Relaxed point defects in Ta6C3N (R3)

Each is one defect in a periodic cell, named by the atoms that it adds and removes. Nearby atoms may have rearranged, and its site needn't be the most stable one. Unless it was free, the lattice is the bulk crystal's, which may come from another functional.

One interstitial He atom (C6HeN2Ta12), relaxed in r2SCAN with the lattice free:
21
Lattice="-2.7247 -1.5618 10.043 -2.7069 1.5611 -10.0383 0.0261 -0.0312 -30.1267" pbc="T T T"
Ta -1.748 -0.169 -27.5
Ta -3.525 0.021 -25.067
C -5.337 -0.02 -23.909
Ta -1.672 -0.006 -22.59
N -5.357 -0.029 -21.133
Ta -3.426 -0.07 -20.179
C -2.705 1.536 -18.862
He -4.708 -0.013 -18.787
C -2.707 -1.583 -18.713
Ta -1.788 -0.008 -17.523
C -5.349 -0.019 -16.435
Ta -3.584 -0.022 -15.039
C -5.354 -0.012 -13.684
Ta -1.738 -0.059 -12.519
Ta -3.641 0.048 -10.042
Ta -1.735 0.125 -7.405
N -5.36 -0.013 -6.065
Ta -3.517 -0.032 -4.98
Ta -1.776 0.021 -2.481
C -5.359 -0.013 -1.387
Ta -3.647 -0.034 0.002
